Relaxed structures: amorphous La39Nb33Ti28 oxide

A learned potential made each cell by melting and quenching, and DFT then relaxed it at 0 K.

A cell of the glass, with its volume free (La13Nb11O65Ti9), relaxed in r2SCAN+rVV10:
98
Lattice="11.1309 0 0 0 11.1309 0 0 0 11.1309" pbc="T T T"
Nb 11.005 2.755 0.193
O 3.042 9.451 0.431
O 0.13 8.79 0.585
O 10.795 0.988 0.747
O 9.968 6.506 0.666
O 9.057 2.885 0.794
O 2.761 2.649 0.905
O 5.682 0.457 1.095
Ti 6.666 8.025 1.125
La 8.204 5.075 1.399
Nb 4.475 9.989 1.389
O 3.159 6.493 1.457
La 8.548 0.557 1.645
O 0.209 3.933 1.606
O 6.087 6.313 1.569
O 8.263 8.454 1.871
La 1.16 10.651 1.888
La 0.759 6.571 1.953
La 4.534 2.455 2.352
O 5.185 8.539 2.411
O 3.457 0.034 2.47
Nb 4.448 6.4 2.726
O 1.617 8.544 2.98
O 10.154 10.397 3.018
O 6.708 3.714 3.075
O 0.415 1.727 3.279
O 4.387 4.644 3.301
O 9.676 4.801 3.344
O 10.149 7.373 3.478
Nb 0.042 3.524 3.665
O 5.54 0.729 3.877
Nb 9.205 9.025 3.98
O 7.566 9.935 3.972
O 8.497 1.431 4.124
O 1.488 4.52 4.08
O 3.215 2.048 4.212
O 6.018 6.437 4.298
O 3.438 7.045 4.287
Ti 3.658 0.296 4.613
Ti 2.401 8.83 4.572
O 1.859 10.664 4.592
Nb 6.196 4.578 4.671
Ti 9.256 6.138 4.676
O 4.123 9.546 4.691
Nb 6.932 1.174 5.053
O 8.225 7.623 5.115
La 10.83 0.581 5.256
O 10.639 2.993 5.427
O 7.944 4.89 5.359
La 6.17 8.704 5.559
O 10.109 9.451 5.62
O 6.281 2.826 5.735
O 10.397 6.011 5.993
La 2.645 3.177 6.146
O 4.596 4.861 6.07
Ti 3.42 6.482 6.112
O 1.855 7.926 6.059
O 4.246 0.66 6.293
O 7.245 11.089 6.406
O 1.493 1.08 6.962
O 4.442 7.528 7.03
O 2.197 5.457 7.075
La 9.516 4.079 7.255
La 11.057 7.782 7.352
O 10.031 0.899 7.724
O 0.83 3.458 7.821
O 7.815 5.776 7.909
O 6.99 8.722 7.919
Ti 3.975 0.455 8.129
Ti 0.47 1.701 8.273
O 3.659 2.404 8.252
O 7.642 2.849 8.305
O 3.209 10.007 8.287
La 5.638 4.287 8.488
O 10.769 5.694 8.573
La 8.108 10.833 8.609
O 5.735 0.285 8.764
Nb 1.425 5.256 8.884
Nb 7.362 7.199 8.928
O 1.751 7.092 9.206
O 9.427 8.242 9.171
O 5.638 6.6 9.284
O 3.391 4.611 9.468
La 3.8 8.207 9.476
O 10.046 2.968 9.593
O 1.27 1.675 9.954
Ti 8.201 2.895 10.039
O 3.725 0.799 10.202
Nb 2.975 2.828 10.219
O 1.227 4.094 10.435
O 7.366 4.415 10.438
Ti 5.536 1.1 10.471
O 7.509 1.223 10.501
O 5.099 2.871 10.607
O 7.705 7.265 10.852
O 8.781 10.083 11.03
Nb 9.581 8.345 11.129
O 5.701 9.145 11.088

A cell of the glass, with its volume free (La13Nb11O67Ti10), relaxed in r2SCAN+rVV10:
101
Lattice="11.1726 0 0 0 11.1726 0 0 0 11.1726" pbc="T T T"
O 2.383 8.036 0.004
La 4.731 3.757 0.158
O 0.953 3.139 0.312
Ti 8.184 4.565 0.357
O 7.963 11.108 0.409
Ti 6.828 9.58 0.719
O 3.802 1.629 0.853
O 10.105 7.049 0.911
O 6.86 5.861 1.032
Nb 9.951 11.064 0.965
O 7.149 3.062 1.095
O 4.606 7.819 1.323
O 0.497 0.633 1.458
O 5.655 10.704 1.784
O 9.213 4.602 1.864
O 9.222 1.604 2.013
O 2.87 10.497 2.012
O 7.181 8.419 2.094
O 4.572 5.077 2.325
Nb 5.686 6.56 2.331
Nb 4.319 0.688 2.444
La 11.039 3.145 2.414
La 2.479 8.128 2.584
O 9.634 10.255 2.707
O 5.429 2.231 2.869
Ti 1.488 0.264 3.019
Nb 7.429 2.458 2.983
La 9.112 6.81 3.042
O 2.635 1.624 3.366
O 7.46 0.689 3.642
O 0.362 6.707 3.593
O 6.802 6.353 3.8
O 4.548 7.775 3.802
Ti 9.416 0.511 3.907
O 1.359 9.844 3.982
O 0.052 1.107 4.064
O 9.142 2.602 4.203
La 6.505 9.548 4.24
O 6.897 3.67 4.313
O 4.581 11.065 4.265
O 0.706 4.056 4.428
La 4.365 3.792 4.475
O 3.014 5.721 4.516
Nb 1.17 5.802 5.022
O 8.295 7.996 4.98
O 8.737 5.439 5.176
O 2.206 7.785 5.282
O 9.136 10.772 5.442
Ti 4.072 7.209 5.634
Ti 8.53 3.596 5.701
O 5.301 5.579 5.739
Nb 7.11 6.322 5.846
Ti 2.034 9.66 5.75
O 2.446 0.348 6.072
O 4.703 2.101 6.105
O 5.873 7.914 6.065
La 0.869 2.232 6.25
Nb 4.451 0.245 6.251
O 3.793 9.332 6.345
O 6.28 10.706 6.295
O 7.758 2.028 6.463
O 10.043 3.603 6.639
O 2.29 4.111 6.603
O 0.199 6.369 6.565
La 9.788 8.452 6.642
O 0.787 9.388 6.988
O 7.273 4.709 7.228
Nb 8.698 0.491 7.263
O 3.435 6.481 7.381
O 10.429 0.851 7.47
O 7.892 7.1 7.533
O 8.462 9.899 7.925
La 5.994 2.638 8.095
Ti 2.914 4.836 8.148
O 4.725 0.314 8.171
La 6.169 9.116 8.178
La 10.477 4.972 8.466
La 1.727 7.847 8.521
O 0.549 2.95 8.641
O 7.897 1.218 8.902
Ti 7.114 5.842 8.929
O 3.949 3.533 8.953
O 1.465 5.528 9
O 10.52 7.564 8.966
O 3.753 8.802 9.103
O 5.852 7.025 9.311
O 1.761 0.617 9.829
O 6.547 4.382 9.859
O 8.664 5.943 10.05
Nb 0.539 1.922 10.168
La 3.904 0.021 10.312
O 5.994 1.718 10.404
O 8.915 3.302 10.426
O 3.853 5.825 10.464
O 7.887 8.622 10.547
O 10.029 1.076 10.567
Nb 4.14 7.631 10.616
Nb 9.575 7.877 10.574
Ti 7.8 1.688 10.677
O 5.495 9.405 10.672
O 10.423 9.553 11.147

A cell of the glass, with its volume free (La13Nb11O65Ti9), relaxed in r2SCAN+rVV10:
98
Lattice="11.0863 0 0 0 11.0863 0 0 0 11.0863" pbc="T T T"
La 3.354 9.121 0.009
O 1.341 1.827 0.107
La 9.226 10.367 0.155
O 5.908 2.146 0.439
O 10.248 3.635 0.417
O 8.764 1.652 0.803
O 2.105 4.493 0.981
O 10.694 6.773 0.96
O 1.646 10.45 1.032
La 8.276 6.05 1.108
O 8.136 8.586 1.3
O 5.989 7.179 1.585
Ti 6.264 9.146 1.621
Ti 7.137 1.705 1.685
La 4.364 3.78 1.717
Nb 1.578 1.057 1.831
O 2.022 7.932 1.761
O 4.525 9.708 1.977
O 7.064 10.983 2.018
O 10.507 9.851 2.052
O 3.229 1.746 2.224
O 7.862 3.642 2.246
Ti 9.754 3.066 2.33
Ti 1.1 9.289 2.531
O 0.094 1.816 2.7
O 10.419 4.551 2.889
La 1.362 5.869 2.908
O 5.797 2.219 3.052
O 5.992 4.947 3.209
Nb 5.867 6.888 3.514
O 6.495 8.806 3.546
O 1.905 10.728 3.504
La 4.602 0.191 3.645
O 8.314 6.663 3.565
La 8.911 9.084 3.555
O 3.155 4.423 3.69
O 8.588 2.099 3.817
O 0.277 8.078 3.849
O 4.136 7.206 3.882
Nb 6.936 3.383 4.193
O 9.844 10.942 4.88
O 1.297 3.136 5.211
O 3.572 1.728 5.299
O 7.951 4.474 5.319
Nb 3.145 3.536 5.383
Ti 8.634 6.297 5.366
O 1.829 6.426 5.441
O 6.451 6.744 5.403
La 1.046 0.677 5.529
O 6.844 1.819 5.538
O 5.335 4.008 5.537
Nb 8.772 1.184 5.641
O 4.773 10.254 5.643
O 10.394 5.786 5.667
Nb 0.435 7.541 5.731
O 9.358 8.063 5.692
La 4.177 8.139 6.15
O 1.539 9.121 6.172
O 10.107 2.12 6.442
Ti 6.14 5.265 6.651
O 8.036 11.042 6.914
La 0.325 4.072 7.132
O 2.767 4.342 7.069
La 5.735 0.323 7.291
O 7.968 6.133 7.282
O 4.797 6.16 7.375
O 1.765 1.516 7.508
O 0.194 7.651 7.702
O 6.08 8.845 7.776
La 9.162 9.168 7.783
O 0.173 10.633 7.81
O 3.277 9.214 8.069
O 6.555 4.21 8.217
Nb 1.453 9.197 8.286
O 4.827 1.949 8.744
O 9.442 3.87 8.684
Ti 8.148 5.255 8.925
Nb 0.982 1.108 9.12
La 3.306 5.599 9.146
O 1.18 3.103 9.212
O 7.525 1.781 9.357
Nb 6.244 8.175 9.507
O 10.206 1.193 9.645
O 9.485 6.431 9.636
O 7.975 9.181 9.638
O 1.982 10.674 9.635
Nb 5.945 3.003 9.692
O 1.848 7.762 9.702
O 0.902 5.417 9.78
O 7.058 6.519 9.945
O 4.521 7.413 9.914
O 10.73 8.994 9.888
Ti 8.982 2.638 10.046
Nb 0.003 7.115 10.285
O 7.738 4.108 10.531
O 4.697 4.261 10.462
Ti 0.872 3.831 10.892
O 5.76 9.482 10.85

A cell of the glass, with its volume free (La13Nb11O65Ti9), relaxed in r2SCAN+rVV10:
98
Lattice="10.9923 0 0 0 10.9923 0 0 0 10.9923" pbc="T T T"
O 1.963 7.032 0.166
O 2.841 0.678 0.565
O 0.293 4.497 0.674
La 0.491 0.37 0.802
La 6.915 1.834 0.914
La 10.583 7.058 0.894
O 8.759 0.149 1.064
O 6.377 4.297 1.106
Ti 6.09 8.036 1.221
O 4.387 8.677 1.18
O 3.254 4.785 1.386
O 8.396 8.059 1.354
O 4.611 2.102 1.578
O 1.724 9.798 2.071
O 8.634 3.031 2.214
Nb 10.323 3.915 2.168
La 3.167 7.038 2.273
La 4.231 10.738 2.28
Ti 3.929 3.443 2.422
O 9.467 5.557 2.424
O 5.695 6.755 2.439
O 6.509 9.441 2.481
O 10.966 2.02 2.803
O 0.801 7.41 3.039
O 10.019 9.77 2.954
Nb 8.243 8.904 3.086
O 6.388 1.159 3.21
La 7.207 5.11 3.29
O 2.601 2.598 3.442
Ti 0.768 9.23 3.512
O 5.197 3.751 3.729
O 0.435 4.296 3.705
La 8.931 1.078 4.031
O 8.154 7.405 4.199
O 1.105 0.289 4.346
O 2.619 9.182 4.418
Nb 1.049 2.481 4.493
O 7.829 10.074 4.517
O 4.206 0.584 4.613
Nb 5.786 2.115 4.749
O 3.088 6.601 4.75
O 7.56 3.04 4.826
O 10.976 8.622 5.229
La 0.517 6.195 5.295
O 8.88 5.242 5.428
O 5.081 8.981 5.394
Nb 2.695 10.84 5.446
O 10.195 2.624 5.503
O 6.27 5.949 5.574
O 1.699 3.875 5.782
O 6.766 0.917 5.895
Ti 7.855 6.778 6.027
Ti 6.475 9.963 5.951
Nb 3.465 7.842 6.054
O 9.649 10.961 6.113
O 4.606 2.598 6.197
O 1.84 1.48 6.266
Ti 8.75 3.586 6.311
Ti 9.782 9.219 6.482
O 7.736 8.665 6.623
O 9.684 7.104 6.921
O 2.857 9.772 6.943
O 1.914 7.328 7.014
O 6.838 3.858 7.127
Nb 2.821 3.076 7.194
Nb 5.589 5.222 7.348
O 3.708 4.738 7.407
O 4.678 7.137 7.378
O 5.921 10.338 7.644
O 8.726 2.272 7.77
O 9.589 4.564 7.855
O 7.276 6.345 7.882
O 10.784 9.519 7.911
La 10.758 0.936 7.975
La 6.252 1.612 8.18
O 3.687 1.627 8.357
O 1.644 3.297 8.593
Nb 9.368 6.442 8.717
La 6.135 8.404 8.867
La 1.571 8.646 9.12
O 8.627 10.894 9.223
Ti 9.045 3.359 9.309
O 5.384 4.84 9.256
O 0.094 6.471 9.398
O 1.484 0.082 9.476
O 8.689 7.987 9.518
O 3.776 9.522 9.535
Nb 3.504 0.341 9.819
O 7.324 3.043 9.923
O 10.199 2.281 10.077
O 8.653 5.212 10.181
O 5.314 0.823 10.288
La 2.165 4.951 10.268
Ti 6.721 5.024 10.534
Nb 8.658 9.821 10.677
O 6.287 6.804 10.752
O 6.782 9.461 10.829
O 10.597 9.317 10.92

A cell of the glass, with its volume free (La13Nb11O67Ti10), relaxed in r2SCAN+rVV10:
101
Lattice="11.1223 0 0 0 11.1223 0 0 0 11.1223" pbc="T T T"
O 8.247 3.308 0.037
O 5.373 7.51 0.224
O 4.903 2.873 0.545
O 9.514 9.343 0.549
Ti 2.71 10.809 0.625
O 1.877 5.916 0.731
Nb 8.162 10.626 0.9
O 9.739 0.892 0.972
O 6.664 4.976 0.972
Nb 8.876 5.144 1.027
Ti 6.624 2.853 1.13
O 7.095 1.136 1.321
O 0.487 2.749 1.453
La 2.797 3.666 1.47
O 4.602 10.048 1.558
O 2.828 1.215 1.657
La 3.625 7.786 1.847
La 0.106 8.284 1.861
O 10.193 6.09 2.024
O 1.918 9.771 1.996
O 4.312 5.416 2.122
O 7.221 9.721 2.238
Nb 10.229 1.956 2.457
O 9.206 3.596 2.623
O 6.395 3.369 2.863
Nb 5.965 5.501 2.972
O 7.958 5.792 2.966
O 5.784 7.364 3.117
O 9.888 9.625 3.236
Nb 5.494 10.353 3.195
O 1.708 7.148 3.431
O 5.131 0.929 3.624
O 8.953 0.988 3.719
O 0.29 1.141 3.7
La 2.545 0.419 3.767
Ti 9.697 5.13 3.939
La 8.011 8.149 3.888
O 2.936 4.109 4.132
O 4.012 9.526 4.119
O 0.264 4.483 4.244
Ti 1.742 5.755 4.523
La 7.361 2.332 4.719
O 9.858 6.856 4.651
O 6.746 10.043 4.749
Nb 10.354 10.711 4.702
O 5.802 5.007 4.83
O 0.962 10.093 4.942
O 8.904 4.335 5.381
O 3.35 6.237 5.414
Nb 4.066 4.269 5.648
O 2.311 1.741 5.694
O 9.546 9.302 5.84
O 5.094 2.675 5.901
O 6.935 7.752 5.997
La 2.89 8.525 6.044
O 0.807 6.221 6.075
O 9.745 0.807 6.262
Ti 10.51 7.621 6.344
Ti 6.511 9.454 6.501
O 6.88 0.57 6.878
La 11.112 4.109 6.909
O 2.635 4.12 7.018
La 7.256 5.671 6.992
O 0.741 8.494 7.133
O 4.887 9.376 7.216
O 7.309 3.155 7.252
O 4.865 5.185 7.322
Nb 2.352 1.389 7.441
Ti 5.944 1.979 7.545
O 9.489 6.824 7.583
O 2.403 10.684 7.59
Nb 8.915 0.032 7.773
O 7.703 9.619 7.951
O 4.065 1.898 8.145
O 0.737 2.088 8.072
O 3.158 7.356 8.279
Nb 3.288 5.544 8.412
O 9.617 3.773 8.627
O 10.161 10.183 8.733
O 1.404 5.229 9.008
O 8.782 1.328 9.089
O 6.57 7.292 9.059
Ti 8.032 3.199 9.214
La 1.268 9.269 9.236
O 7.079 4.801 9.253
O 6.184 2.176 9.389
La 8.847 8.24 9.592
La 5.096 9.303 9.74
O 4.353 5.294 9.96
Ti 4.261 2.035 10.107
La 11.116 2.058 10.327
O 2.609 2.764 10.316
O 4.107 0.289 10.388
Nb 6.122 6.062 10.446
O 0.034 7.538 10.455
O 7.257 10.091 10.532
O 1.28 0.068 10.642
Ti 0.649 5.834 10.591
O 3.001 9.001 10.802
O 10.413 4.667 11.02
O 8.217 6.554 11.117

A cell of the glass, with its volume free (La13Nb11O65Ti9), relaxed in r2SCAN+rVV10:
98
Lattice="11.126 0 0 0 11.126 0 0 0 11.126" pbc="T T T"
O 7.033 10.124 0.114
O 6.334 2.067 0.196
Nb 10.03 3.752 0.15
La 2.076 4.493 0.157
O 1.187 10.789 0.239
Nb 3.131 10.082 0.263
Ti 4.235 6.948 0.366
O 0.377 2.359 0.52
O 4.152 0.35 0.696
La 6.374 4.492 0.699
O 10.997 5.182 0.907
O 9.498 0.158 1.05
La 9.385 6.845 1.049
O 2.512 6.843 1.091
Ti 10.72 9.94 1.054
O 4.117 3.738 1.489
O 9.148 3.496 1.877
O 2.744 9.267 1.897
O 7.357 0.855 1.962
O 4.872 6.202 1.981
O 9.236 8.959 2.042
O 7.668 5.836 2.335
La 5.035 1.629 2.525
O 1.814 4.475 2.606
Nb 7.911 10.256 2.584
O 0.258 7.145 2.744
Ti 1.905 7.7 2.749
O 0.431 10.31 2.67
La 10.298 1.648 2.854
O 6.442 3.571 2.947
O 6.386 9.375 3.024
Nb 3.66 4.744 3.116
Nb 8.078 4.239 3.59
O 3.206 0.275 3.798
O 2.441 6.358 3.918
La 6.192 7.138 3.9
Nb 0.512 5.26 4.047
O 9.74 5.464 3.976
O 3.797 3.165 4.084
O 8.628 11.028 4.092
Nb 1.6 10.628 4.232
O 8.696 2.564 4.405
O 0.328 3.493 4.436
O 1.953 8.799 4.547
O 0.241 0.777 4.612
O 4.618 5.575 4.628
O 5.988 1.244 4.653
O 7.33 5.101 5.048
Ti 7.649 1.199 5.479
O 7.651 7.863 5.568
O 0.613 5.961 5.833
O 5.17 8.548 5.82
La 4.478 10.937 5.92
La 5.145 3.598 5.989
O 1.915 11.119 6.24
La 9.113 6.269 6.329
La 2.99 7.162 6.372
O 6.982 10.669 6.377
La 0.182 2.043 6.518
O 7.113 2.582 6.548
Ti 6.694 8.775 6.822
O 9.079 1.01 7.034
O 4.427 1.645 7.239
O 1.69 3.734 7.239
O 10.05 4.173 7.166
O 4.498 5.506 7.434
O 3.14 9.235 7.479
O 8.787 8.984 7.608
O 7.354 5.395 7.826
Nb 0.632 5.022 7.96
Ti 1.873 10.369 7.982
Ti 8.218 10.888 8.132
O 1.87 6.335 8.287
O 6.106 7.616 8.273
O 0.45 9.305 8.299
O 10.291 6.793 8.437
La 8.218 3.269 8.454
O 0.718 1.007 8.633
O 6.542 9.847 8.633
Nb 5.743 5.755 8.764
Nb 9.984 8.536 9.041
O 7.174 1.052 9.147
O 5.938 3.902 9.375
La 4.75 1.644 9.475
O 2.862 10.951 9.542
O 0.162 4.168 9.637
O 9.253 10.588 9.572
Ti 6.624 8.633 10.033
O 8.33 8.02 10.138
O 2.661 2.455 10.216
Ti 1.293 1.296 10.29
O 4.002 5.626 10.313
O 9.076 2.165 10.481
O 8.609 4.831 10.647
O 6.135 6.759 10.666
O 4.411 8.738 10.784
Nb 7.789 0.807 11.05
O 10.771 8.543 10.958
